Relaxed structures from a DFT study of N on O's site in amorphous InGaZnO4 of low density (5.24 g/cm³)

They can include metastable forms and reference structures, such as a clean host or a free molecule. Learned potentials proposed many of the starting structures, and made any amorphous part.

A periodic cell (Ga24In24NO95Zn24, charge +1), relaxed in r2SCAN:
168
Lattice="13.4749 0 0 0 13.4749 0 0 0 13.4749" pbc="T T T"
O 8.349 3.577 0.1
In 7.223 5.426 0.068
O 9.354 12.236 0.207
O 2.791 5.504 0.355
Zn 11.949 5.882 0.417
O 5.62 7.199 0.356
O 10.848 1.329 0.496
O 10.361 6.843 0.646
O 1.179 8.816 0.555
O 13.335 0.182 0.755
O 11.636 3.985 0.953
Zn 10.493 8.72 0.972
O 2.897 0.475 1.056
In 1.307 6.857 1.16
O 8.748 9.452 1.381
Zn 0.235 10.188 1.462
In 9.722 2.853 1.558
Ga 1.305 13.178 1.733
O 1.424 3.778 1.766
Zn 8.852 12.893 1.941
Zn 11.836 0.663 2.034
O 7.623 5.994 2.004
O 11.998 9.46 2.102
Zn 9.553 6.038 2.219
O 12.977 6.315 2.198
Zn 5.575 6.819 2.2
O 1.392 11.445 2.253
O 7.221 11.764 2.367
O 5.235 4.921 2.492
O 9.088 1.137 2.599
In 13.04 3.98 2.59
In 3.213 4.556 2.74
O 2.697 6.756 2.654
Ga 3.388 1.001 2.851
Ga 8.343 10.345 2.878
O 9.534 4.183 3.149
O 11.978 2.164 3.32
O 1.709 0.422 3.398
O 12.484 12.796 3.373
In 7.125 4.559 3.478
In 12.022 7.774 3.507
O 9.668 11.567 3.464
O 4.849 0.169 3.626
O 3.643 2.641 3.551
In 11.69 10.933 3.695
Ga 6.146 12.371 3.7
O 10.132 7.006 3.761
O 5.098 7.559 3.877
O 6.756 2.675 4.028
Zn 8.238 1.535 4.261
Ga 3.334 7.163 4.3
O 8.043 9.377 4.418
O 5.452 10.801 4.431
In 1.256 12.046 4.354
O 0.233 10.242 4.548
O 13.159 4.306 4.625
Zn 5.126 2.026 4.658
In 10.886 3.428 4.814
O 2.96 5.396 4.818
O 11.162 9.336 4.81
O 7.391 13.145 4.98
In 12.343 0.601 5.056
O 13.363 7.364 5.124
In 6.134 8.814 5.068
O 7.795 5.661 5.152
Zn 9.17 12.211 5.323
Ga 9.506 6.324 5.385
O 9.311 2.367 5.594
N 2.771 8.399 5.64
Ga 0.822 8.93 5.631
Ga 9.524 9.316 5.595
O 10.97 5.296 5.821
Ga 12.786 5.728 5.78
Ga 4.313 11.088 5.833
O 2.768 11.944 5.804
O 10.686 13.177 5.933
O 0.388 13.043 6.032
O 3.967 9.228 6.056
O 12.123 2.247 6.269
Zn 0.33 3.158 6.31
Ga 3.203 4.601 6.402
O 9.548 7.78 6.531
O 5.394 1.395 6.55
O 5.008 4.364 6.639
O 2.28 3.01 6.747
O 9.277 10.764 6.691
Ga 6.591 13.466 6.659
O 6.517 7.777 6.801
In 6.789 5.602 7.005
O 5.614 11.88 6.962
In 9.954 1.216 7.158
O 0.059 4.91 7.216
Zn 2.416 7.726 7.487
O 0.775 8.871 7.496
In 1.811 12.718 7.503
Ga 5.575 2.872 7.646
O 8.038 0.3 7.734
O 7.228 3.526 7.827
O 2.663 5.717 7.889
O 8.752 5.683 7.941
Zn 8.942 7.511 8.301
Zn 5.612 8.328 8.355
Zn 10.076 10.938 8.373
Ga 2.639 2.418 8.492
O 10.138 2.84 8.561
Ga 8.761 4.032 8.711
Ga 1.018 5.065 8.747
O 3.485 11.64 8.745
O 3.682 8.18 8.84
Ga 5.302 11.597 8.782
O 2.238 0.7 8.913
O 6.042 6.23 8.983
O 10.314 0.129 9.102
O 4.362 2.867 9.072
In 0.13 9.838 9.113
O 0.676 11.865 9.169
O 6.073 9.972 9.264
O 1.411 3.413 9.449
O 11.691 10.71 9.441
In 4.05 6.212 9.49
Zn 12.284 12.773 9.515
Ga 8.296 13.163 9.496
O 12.679 1.198 9.652
O 0.414 6.457 9.678
O 6.352 12.809 9.66
Ga 10.972 1.796 9.818
O 8.832 8.579 9.799
O 8.813 11.403 9.772
Ga 7.689 10.017 10.158
In 2.516 12.41 10.421
O 8.3 4.268 10.463
Zn 0.598 2.035 10.605
Zn 7.035 5.754 10.584
Zn 3.591 9.026 10.629
O 3.28 5.107 10.994
Zn 5.747 0.387 11.084
O 13.398 8.929 11.054
O 8.344 0.553 11.176
In 4.578 3.429 11.223
O 4.964 7.784 11.176
Ga 0.653 7.003 11.337
O 2.524 10.469 11.293
O 10.458 2.212 11.53
O 6.117 2.135 11.589
In 11.795 10.395 11.593
O 11.797 12.603 11.637
O 4.009 13.307 11.648
In 8.149 2.652 11.707
Zn 9.216 8.048 11.695
O 1.345 0.15 11.803
O 2.263 7.798 11.782
O 7.868 6.805 12.038
O 7.433 9.804 11.973
O 5.785 4.982 12.059
O 0.099 2.938 12.207
Ga 1.363 9.506 12.338
In 10.053 0.163 12.377
O 3.039 2.614 12.401
Zn 6.414 8.26 12.425
O 10.338 9.361 12.512
In 4.088 6.442 12.561
Ga 13.375 12.806 12.625
Ga 2.937 0.832 12.728
O 0.147 6.054 12.847
Zn 11.855 2.72 12.914
O 0.031 10.948 12.869
In 1.569 4.001 13.105
Zn 8.608 10.567 13.259

A periodic cell (Ga24In24NO95Zn24, charge +1), relaxed in HSE06:
168
Lattice="13.4749 0 0 0 13.4749 0 0 0 13.4749" pbc="T T T"
In 7.256 5.422 0.042
O 8.372 3.576 0.087
O 9.313 12.264 0.182
O 2.753 5.532 0.296
O 5.615 7.171 0.334
Zn 11.919 5.904 0.406
O 10.874 1.334 0.504
O 1.235 8.806 0.535
O 10.329 6.858 0.65
O 13.358 0.122 0.781
O 11.631 4.005 0.938
Zn 10.492 8.736 0.966
O 2.902 0.453 1.072
In 1.285 6.848 1.137
O 8.756 9.482 1.381
Zn 0.263 10.156 1.44
In 9.735 2.852 1.556
O 1.427 3.799 1.788
Ga 1.332 13.129 1.753
Zn 8.812 12.908 1.918
Zn 11.891 0.688 2.047
O 7.595 5.948 1.989
O 12.017 9.458 2.105
Zn 9.53 6.029 2.22
O 12.957 6.33 2.188
Zn 5.549 6.798 2.176
O 1.378 11.412 2.304
O 7.21 11.764 2.383
O 9.026 1.16 2.556
In 13.024 4.01 2.57
O 5.19 4.935 2.579
O 2.613 6.698 2.677
In 3.182 4.548 2.827
Ga 3.388 0.987 2.861
Ga 8.348 10.358 2.88
O 9.541 4.173 3.141
O 11.966 2.209 3.288
O 1.724 0.385 3.408
O 12.462 12.807 3.427
In 7.099 4.562 3.488
In 12.004 7.77 3.497
O 9.673 11.575 3.462
O 4.859 0.174 3.622
O 3.621 2.623 3.566
In 11.693 10.927 3.68
Ga 6.148 12.375 3.717
O 10.124 7 3.752
O 5.03 7.653 3.791
O 6.743 2.696 4.053
Zn 8.228 1.556 4.239
Ga 3.305 7.188 4.277
O 8.024 9.379 4.407
In 1.244 12.046 4.393
O 5.452 10.819 4.462
O 13.191 4.338 4.591
O 0.199 10.273 4.611
Zn 5.119 2.019 4.662
In 10.9 3.41 4.799
O 11.13 9.333 4.767
O 2.989 5.426 4.86
In 6.106 8.819 5.019
O 7.389 13.149 4.996
In 12.323 0.566 5.12
O 13.325 7.38 5.121
O 7.801 5.641 5.155
Zn 9.177 12.204 5.32
Ga 9.51 6.307 5.367
O 9.341 2.336 5.571
N 2.746 8.422 5.622
Ga 0.797 8.929 5.641
Ga 9.509 9.301 5.577
O 10.975 5.28 5.791
Ga 12.784 5.728 5.76
Ga 4.301 11.098 5.85
O 2.767 11.969 5.829
O 3.914 9.246 6.005
O 10.667 13.177 6
O 0.395 13.046 6.067
O 12.169 2.266 6.216
Zn 0.372 3.184 6.249
Ga 3.216 4.634 6.443
O 9.535 7.765 6.51
O 5.403 1.413 6.559
O 5.013 4.401 6.696
O 6.432 7.75 6.725
O 9.292 10.747 6.672
Ga 6.58 13.472 6.665
O 2.312 3.032 6.755
In 6.807 5.619 7.008
O 5.597 11.899 6.98
In 9.886 1.214 7.173
O 0.085 4.922 7.181
Zn 2.427 7.745 7.477
O 0.761 8.864 7.507
In 1.823 12.73 7.524
Ga 5.584 2.888 7.654
O 8.004 0.309 7.768
O 7.238 3.537 7.819
O 2.651 5.742 7.919
O 8.763 5.681 7.959
Zn 9.058 7.488 8.317
Zn 5.64 8.328 8.329
Zn 10.087 10.979 8.351
Ga 2.656 2.421 8.493
O 10.134 2.83 8.553
Ga 8.765 4.027 8.711
Ga 0.996 5.07 8.736
O 3.708 8.182 8.82
O 3.51 11.641 8.78
Ga 5.325 11.59 8.8
O 2.261 0.703 8.911
O 6.066 6.257 8.98
O 10.302 0.135 9.103
O 4.379 2.849 9.082
In 0.118 9.862 9.093
O 6.125 9.964 9.229
O 0.699 11.864 9.172
O 1.421 3.423 9.431
O 11.703 10.74 9.434
In 4.078 6.226 9.477
Zn 12.302 12.786 9.532
Ga 8.292 13.158 9.524
O 12.67 1.209 9.666
O 0.283 6.373 9.707
O 6.367 12.781 9.709
Ga 10.959 1.79 9.814
O 8.889 8.575 9.795
O 8.822 11.401 9.754
Ga 7.725 10 10.142
In 2.532 12.396 10.441
O 8.299 4.239 10.46
Zn 0.565 2.104 10.589
Zn 7.047 5.738 10.58
Zn 3.573 9.009 10.612
O 3.345 5.091 10.959
O 13.386 8.949 11.016
Zn 5.753 0.357 11.133
O 8.377 0.563 11.19
In 4.6 3.409 11.227
O 4.946 7.769 11.176
Ga 0.607 6.997 11.317
O 2.539 10.465 11.308
O 10.474 2.212 11.529
O 6.128 2.118 11.594
In 11.805 10.395 11.579
In 8.149 2.643 11.716
O 2.225 7.786 11.705
Zn 9.231 8.05 11.697
O 11.809 12.596 11.656
O 4.014 13.284 11.677
O 1.365 0.109 11.832
O 7.878 6.801 12.029
O 7.455 9.777 11.951
O 5.809 4.958 12.064
O 0.13 2.938 12.239
Ga 1.365 9.484 12.311
In 10.08 0.178 12.394
O 3.074 2.594 12.428
Zn 6.408 8.246 12.408
In 4.1 6.412 12.538
O 10.355 9.378 12.505
Ga 13.391 12.777 12.64
Ga 2.941 0.811 12.743
O 0.099 6.114 12.85
Zn 11.855 2.749 12.906
O 0.029 10.919 12.864
In 1.609 3.954 13.149
Zn 8.605 10.575 13.25

A periodic cell (Ga24In24NO95Zn24, net moment 1 μB), relaxed in r2SCAN:
168
Lattice="13.4749 0 0 0 13.4749 0 0 0 13.4749" pbc="T T T"
O 8.31 3.597 0.103
In 7.127 5.461 0.136
O 9.421 12.235 0.202
O 2.835 5.495 0.3
Zn 12.038 5.878 0.442
O 5.56 7.232 0.402
O 10.857 1.359 0.472
O 1.234 8.809 0.55
O 13.323 0.162 0.771
O 10.479 6.829 0.783
Zn 10.47 8.711 0.929
O 11.667 3.996 0.979
O 2.843 0.468 1.065
In 1.395 6.853 1.154
O 8.748 9.45 1.384
In 9.686 2.852 1.517
Zn 0.241 10.141 1.464
O 1.431 3.807 1.745
Ga 1.259 13.146 1.787
Zn 11.782 0.665 2.032
O 7.688 5.981 2.012
O 11.992 9.429 2.048
Zn 8.897 12.847 1.953
O 13.097 6.323 2.235
Zn 5.207 6.898 2.224
O 1.414 11.395 2.246
Zn 9.586 5.96 2.256
O 7.242 11.746 2.342
O 5.248 4.949 2.429
O 2.944 6.781 2.534
O 9.188 1.098 2.584
In 13.06 3.963 2.619
In 3.254 4.477 2.663
Ga 3.402 0.93 2.849
Ga 8.326 10.309 2.899
O 9.563 4.108 3.154
O 12.063 2.117 3.332
O 12.471 12.774 3.31
In 11.941 7.714 3.449
O 1.759 0.31 3.457
O 3.665 2.592 3.492
In 7.097 4.619 3.474
O 9.653 11.541 3.47
O 4.899 0.165 3.599
In 11.688 10.913 3.626
Ga 6.189 12.364 3.689
O 10.133 6.856 3.85
O 6.791 2.677 3.866
O 5.051 7.517 4.066
Zn 8.255 1.531 4.2
Ga 3.256 7.064 4.31
O 8.033 9.32 4.431
O 5.509 10.814 4.429
In 1.362 11.871 4.367
O 0.164 10.158 4.461
Zn 5.184 2.05 4.586
O 13.04 4.293 4.658
O 2.9 5.275 4.718
O 11.105 9.317 4.705
In 10.872 3.337 4.776
In 12.413 0.504 5.04
O 7.452 13.16 4.952
O 7.724 5.666 5.186
In 6.175 8.777 5.214
O 12.961 7.311 5.293
Zn 9.21 12.184 5.349
Ga 9.463 6.246 5.493
N 2.28 8.127 5.461
O 9.311 2.279 5.582
Ga 0.502 8.815 5.637
Ga 9.534 9.263 5.589
Ga 12.583 5.629 5.899
Ga 4.537 11.165 5.934
O 2.828 11.7 5.853
O 10.816 5.099 5.957
O 0.449 12.905 5.99
O 10.749 13.11 5.955
O 12.122 2.133 6.271
Zn 0.289 3.107 6.335
Ga 3.156 4.53 6.345
O 5.451 1.459 6.465
Ga 6.707 0.129 6.63
O 4.982 4.327 6.551
O 9.639 7.754 6.554
O 4.651 9.463 6.612
O 2.239 2.923 6.686
O 9.27 10.706 6.699
O 6.774 7.769 7.015
O 5.702 12.106 7.029
In 6.736 5.549 7.055
In 10.061 1.204 7.156
Zn 2.867 8.703 7.194
O 13.426 4.81 7.276
O 0.901 9.342 7.39
In 1.82 12.577 7.502
Ga 5.55 2.884 7.629
O 8.123 0.354 7.743
O 7.224 3.482 7.822
O 2.64 5.556 7.827
O 8.698 5.706 7.938
Zn 8.601 7.609 8.165
Zn 5.554 8.593 8.246
Ga 2.607 2.368 8.445
Zn 10.011 10.819 8.418
O 10.145 2.865 8.549
Ga 8.755 4.053 8.695
Ga 1.034 5.048 8.713
O 2.24 0.639 8.848
O 3.497 11.63 8.767
Ga 5.319 11.734 8.805
O 3.646 8.257 8.854
O 4.335 2.803 9.035
O 5.929 5.996 9.011
In 0.1 9.848 9.136
O 10.338 0.164 9.152
O 0.647 11.881 9.235
In 3.932 6.251 9.31
O 1.421 3.379 9.433
O 6.012 10.104 9.359
O 11.652 10.676 9.467
Zn 12.262 12.794 9.538
Ga 8.325 13.224 9.511
O 12.68 1.227 9.656
O 0.388 6.409 9.678
O 8.736 8.657 9.726
O 6.376 12.924 9.692
Ga 10.983 1.854 9.824
O 8.796 11.452 9.797
Ga 7.638 10.095 10.202
In 2.498 12.442 10.424
O 8.299 4.304 10.451
Zn 0.594 2.057 10.609
Zn 6.978 5.758 10.608
Zn 3.663 9.105 10.648
O 3.273 5.168 10.915
Zn 5.713 0.466 11.105
O 13.407 8.919 11.057
O 8.355 0.604 11.203
In 4.548 3.487 11.154
O 5.014 7.869 11.185
Ga 0.685 6.995 11.309
O 2.539 10.504 11.317
O 10.466 2.268 11.533
O 6.099 2.215 11.565
Zn 9.133 8.084 11.586
In 11.787 10.389 11.613
O 11.803 12.601 11.645
In 8.141 2.702 11.701
O 3.992 13.337 11.66
O 1.329 0.175 11.811
O 2.281 7.814 11.754
O 7.434 9.835 12.015
O 5.744 5.003 12.097
O 7.831 6.823 12.064
O 0.098 2.957 12.209
Ga 1.382 9.506 12.329
In 10.067 0.192 12.364
O 3.04 2.635 12.379
In 4.09 6.48 12.471
Zn 6.409 8.294 12.492
O 10.314 9.32 12.471
Ga 13.379 12.798 12.637
Ga 2.911 0.859 12.741
O 0.2 6.055 12.844
Zn 11.857 2.757 12.917
O 0.032 10.933 12.872
In 1.571 4.031 13.069
Zn 8.626 10.587 13.279

A periodic cell (Ga24In24NO95Zn24, net moment 1 μB), relaxed in HSE06:
168
Lattice="13.4749 0 0 0 13.4749 0 0 0 13.4749" pbc="T T T"
O 8.353 3.589 0.073
In 7.169 5.454 0.115
O 9.384 12.254 0.186
O 2.798 5.528 0.265
Zn 12.012 5.879 0.426
O 5.56 7.213 0.396
O 10.898 1.337 0.5
O 1.259 8.791 0.522
O 13.399 0.097 0.779
O 10.457 6.823 0.797
O 11.707 3.99 0.934
Zn 10.461 8.704 0.924
O 2.893 0.427 1.059
In 1.355 6.843 1.137
O 8.754 9.467 1.389
In 9.695 2.836 1.503
Zn 0.258 10.104 1.45
O 1.409 3.843 1.767
Ga 1.34 13.064 1.777
Zn 8.852 12.868 1.934
Zn 11.918 0.669 2.019
O 7.708 5.831 2.008
O 12.003 9.422 2.051
O 13.073 6.333 2.23
Zn 5.032 6.94 2.177
Zn 9.603 5.899 2.275
O 1.431 11.332 2.285
O 7.225 11.737 2.353
O 8.999 1.151 2.506
O 5.131 5.007 2.487
O 2.881 6.79 2.544
In 13.015 3.969 2.607
In 3.18 4.463 2.748
Ga 3.425 0.916 2.84
Ga 8.328 10.321 2.901
O 9.799 4.08 3.121
O 12.125 2.083 3.344
O 12.486 12.75 3.342
O 1.806 0.255 3.439
In 11.911 7.706 3.438
O 3.647 2.576 3.495
In 6.913 4.708 3.526
O 9.653 11.559 3.457
O 4.933 0.188 3.587
In 11.681 10.905 3.611
Ga 6.198 12.369 3.706
O 10.098 6.879 3.838
O 6.758 2.775 3.962
O 5.006 7.563 4.044
Zn 8.224 1.606 4.183
Ga 3.227 7.083 4.313
O 8.007 9.341 4.431
O 5.492 10.838 4.445
In 1.346 11.87 4.394
O 0.127 10.193 4.529
Zn 5.167 2.033 4.603
O 13.044 4.307 4.637
O 11.072 9.315 4.663
In 10.918 3.322 4.788
O 2.888 5.301 4.755
O 7.45 13.177 4.962
In 12.41 0.495 5.055
O 7.712 5.671 5.194
In 6.148 8.79 5.2
O 12.934 7.319 5.272
Zn 9.221 12.198 5.337
Ga 9.461 6.245 5.471
N 2.249 8.149 5.457
O 9.351 2.256 5.554
Ga 9.518 9.26 5.572
Ga 0.464 8.814 5.652
O 10.816 5.106 5.94
Ga 12.577 5.636 5.881
O 2.816 11.704 5.877
Ga 4.526 11.177 5.952
O 0.477 12.953 5.997
O 10.755 13.119 5.977
O 12.146 2.137 6.26
Zn 0.309 3.124 6.313
Ga 3.16 4.557 6.38
O 5.454 1.468 6.488
O 9.627 7.752 6.532
Ga 6.709 0.137 6.636
O 4.982 4.363 6.582
O 4.639 9.47 6.603
O 2.262 2.943 6.696
O 9.295 10.708 6.676
O 6.759 7.772 6.989
O 5.694 12.123 7.036
In 6.753 5.564 7.074
In 10.045 1.206 7.153
O 13.449 4.83 7.241
Zn 2.847 8.711 7.208
O 0.863 9.267 7.42
In 1.834 12.621 7.508
Ga 5.557 2.904 7.634
O 8.118 0.368 7.755
O 7.229 3.499 7.82
O 2.636 5.58 7.853
O 8.705 5.708 7.958
Zn 8.617 7.613 8.152
Zn 5.553 8.614 8.224
Zn 10.019 10.852 8.4
Ga 2.626 2.383 8.451
O 10.14 2.853 8.549
Ga 8.762 4.051 8.695
Ga 1.017 5.062 8.704
O 3.666 8.235 8.844
O 3.515 11.66 8.775
Ga 5.335 11.744 8.813
O 2.255 0.657 8.853
O 4.348 2.816 9.043
O 5.948 6.007 9.018
O 10.343 0.162 9.138
In 0.085 9.874 9.127
O 0.665 11.884 9.214
In 3.96 6.241 9.31
O 6.029 10.113 9.344
O 1.425 3.395 9.414
O 11.658 10.7 9.47
Zn 12.271 12.801 9.546
Ga 8.333 13.226 9.517
O 12.675 1.231 9.667
O 0.301 6.351 9.702
O 8.736 8.654 9.72
O 6.393 12.92 9.709
Ga 10.974 1.841 9.822
O 8.794 11.451 9.776
Ga 7.648 10.094 10.193
In 2.511 12.427 10.427
O 8.305 4.274 10.45
Zn 0.577 2.103 10.584
Zn 6.993 5.735 10.614
Zn 3.642 9.075 10.638
O 3.327 5.15 10.904
O 13.393 8.932 11.027
Zn 5.728 0.44 11.138
O 8.395 0.609 11.204
In 4.568 3.468 11.176
O 4.997 7.856 11.201
Ga 0.652 6.988 11.297
O 2.539 10.495 11.311
O 10.494 2.244 11.54
O 6.112 2.198 11.569
Zn 9.139 8.088 11.571
In 11.791 10.383 11.607
In 8.146 2.685 11.702
O 2.253 7.803 11.7
O 11.814 12.591 11.664
O 4.001 13.32 11.662
O 1.355 0.132 11.821
O 7.442 9.824 12.002
O 5.765 4.984 12.115
O 7.838 6.821 12.066
O 0.145 2.931 12.232
Ga 1.378 9.487 12.301
In 10.091 0.196 12.387
O 3.071 2.623 12.415
In 4.101 6.454 12.461
Zn 6.403 8.287 12.484
O 10.325 9.324 12.464
Ga 13.403 12.767 12.633
Ga 2.923 0.84 12.739
O 0.171 6.079 12.837
Zn 11.877 2.753 12.901
O 0.03 10.907 12.861
In 1.594 4.006 13.103
Zn 8.616 10.588 13.281

A periodic cell (Ga24In24NO95Zn24, charge -1), relaxed in r2SCAN:
168
Lattice="13.4749 0 0 0 13.4749 0 0 0 13.4749" pbc="T T T"
O 8.347 3.583 0.054
In 7.1 5.41 0.205
O 9.38 12.267 0.242
O 2.767 5.531 0.305
Zn 11.939 5.928 0.352
O 5.543 7.223 0.435
O 10.884 1.35 0.495
O 1.208 8.771 0.538
O 11.709 4.018 0.732
O 13.382 0.134 0.769
O 10.368 6.843 0.753
Zn 10.452 8.724 0.969
O 2.82 0.454 1.101
In 1.288 6.818 1.189
O 8.726 9.466 1.429
In 9.736 2.926 1.474
Zn 0.241 10.092 1.499
O 1.262 3.952 1.78
Ga 1.257 13.065 1.844
Zn 11.89 0.69 2.01
Zn 8.864 12.962 1.976
O 7.792 5.598 2.086
O 11.968 9.445 2.06
O 12.951 6.37 2.226
Zn 4.868 6.963 2.168
Zn 9.643 5.933 2.325
O 1.457 11.313 2.268
O 7.233 11.802 2.34
O 5.05 4.997 2.365
O 8.963 1.275 2.516
In 12.798 4.056 2.593
O 2.842 6.829 2.589
In 3.073 4.49 2.762
Ga 3.368 0.927 2.878
Ga 8.315 10.373 2.922
O 10.379 4.17 3.021
O 12.521 12.754 3.264
O 12.186 2.035 3.379
O 9.639 11.628 3.446
O 1.778 0.215 3.511
O 3.586 2.602 3.522
In 11.876 7.765 3.51
O 4.931 0.249 3.576
In 6.667 4.864 3.648
In 11.671 10.948 3.645
Ga 6.179 12.407 3.691
O 10.044 6.922 3.898
O 6.719 2.888 4.056
O 5.081 7.364 4.094
Zn 8.18 1.701 4.201
Ga 3.174 7.164 4.394
O 5.48 10.851 4.383
In 1.422 11.733 4.417
O 7.982 9.391 4.461
O 0.067 10.16 4.5
Zn 5.131 2.066 4.614
O 13.098 4.298 4.666
O 10.989 9.365 4.671
O 2.867 5.328 4.769
In 11.004 3.31 4.876
O 7.447 13.234 4.94
In 12.515 0.49 5.011
O 7.721 5.7 5.236
In 6.141 8.737 5.201
O 12.954 7.341 5.286
N 2.431 8.517 5.309
Zn 9.204 12.245 5.319
O 9.356 2.306 5.56
Ga 9.477 6.263 5.559
Ga 0.631 8.775 5.593
Ga 9.471 9.304 5.628
Ga 12.64 5.654 5.89
Ga 4.567 11.169 5.927
O 2.912 11.84 5.877
O 10.789 13.128 5.886
O 10.863 5.137 5.981
O 0.457 12.822 6.013
O 12.207 2.1 6.303
Zn 0.357 3.131 6.301
Ga 3.173 4.573 6.381
O 5.431 1.465 6.494
Ga 6.711 0.154 6.632
O 5.004 4.355 6.556
O 9.626 7.801 6.599
O 2.297 2.934 6.684
O 4.798 9.517 6.655
O 9.26 10.787 6.701
O 5.745 12.114 7.029
In 10.083 1.175 7.121
In 6.756 5.558 7.117
O 6.785 7.744 7.054
Zn 2.92 8.675 7.121
O 0.017 4.825 7.261
O 0.906 9.268 7.405
In 1.841 12.591 7.529
Ga 5.564 2.902 7.638
O 8.14 0.364 7.737
O 7.249 3.475 7.828
O 2.68 5.567 7.881
O 8.758 5.693 7.923
Zn 8.619 7.598 8.219
Zn 5.6 8.646 8.257
Ga 2.638 2.376 8.443
Zn 10.047 10.954 8.393
O 10.159 2.822 8.534
Ga 8.79 4.038 8.688
Ga 1.058 5.056 8.731
O 3.684 8.282 8.823
O 3.53 11.659 8.792
Ga 5.352 11.737 8.798
O 2.224 0.662 8.887
O 4.356 2.802 9.047
O 10.357 0.102 9.105
O 5.96 5.91 9.078
In 0.087 9.822 9.102
In 3.979 6.295 9.346
O 0.685 11.851 9.26
O 1.44 3.376 9.424
O 6.024 10.122 9.422
O 11.658 10.696 9.468
Zn 12.309 12.755 9.546
Ga 8.322 13.214 9.506
O 12.7 1.181 9.639
O 0.339 6.375 9.697
O 6.383 12.953 9.684
Ga 10.999 1.789 9.792
O 8.687 8.574 9.823
O 8.792 11.435 9.801
Ga 7.661 10.068 10.249
O 8.352 4.299 10.447
In 2.527 12.42 10.456
Zn 0.651 1.996 10.556
Zn 3.665 9.105 10.626
Zn 7.004 5.722 10.677
O 3.284 5.17 10.914
O 13.4 8.923 11.049
Zn 5.703 0.476 11.103
O 8.38 0.587 11.194
In 4.539 3.486 11.177
O 5 7.843 11.192
Ga 0.665 7.003 11.306
O 2.585 10.5 11.371
O 6.118 2.227 11.531
O 10.493 2.205 11.5
In 11.794 10.372 11.617
In 8.165 2.681 11.676
O 2.275 7.815 11.716
Zn 9.128 8.05 11.694
O 11.811 12.588 11.664
O 4.001 13.355 11.697
O 1.35 0.153 11.815
O 7.81 6.792 12.148
O 7.426 9.825 12.065
O 0.166 2.874 12.17
O 5.731 4.988 12.151
Ga 1.386 9.496 12.331
In 10.078 0.178 12.393
O 3.063 2.649 12.458
In 4.061 6.467 12.485
Zn 6.394 8.271 12.506
O 10.308 9.339 12.503
Ga 13.402 12.774 12.639
Ga 2.901 0.864 12.78
Zn 11.896 2.706 12.818
O 0.147 6.079 12.83
O 0.044 10.916 12.872
In 1.525 4.023 13.111
Zn 8.604 10.608 13.33
